Relaxed point defects in TaNi3 (Pmmn)

Each is one defect in a periodic cell, named by the atoms that it adds and removes. Nearby atoms may have rearranged, and its site needn't be the most stable one. Unless it was free, the lattice is the bulk crystal's, which may come from another functional.

One interstitial H atom (HNi12Ta4), relaxed in r2SCAN with the lattice free:
17
Lattice="-0.0325 0 9.0551 4.1941 0 13.5673 -0.0487 5.0518 13.5826" pbc="T T T"
Ni 1.017 0.004 7.452
Ta 1.011 1.236 9.668
Ni 3.114 0.004 10.541
H 0.014 3.779 11.186
Ni 1.001 2.503 11.98
Ta 0.994 1.271 14.196
Ni 0.992 3.779 14.339
Ni 0.976 2.516 16.507
Ni 3.095 1.249 17.252
Ni 0.982 3.779 18.822
Ni 3.094 2.509 19.609
Ni 3.079 1.258 21.779
Ta 3.076 3.779 21.88
Ni 3.065 2.503 24.124
Ni 0.943 5.043 25.562
Ta 3.039 3.779 26.477
Ni 3.062 5.05 28.664
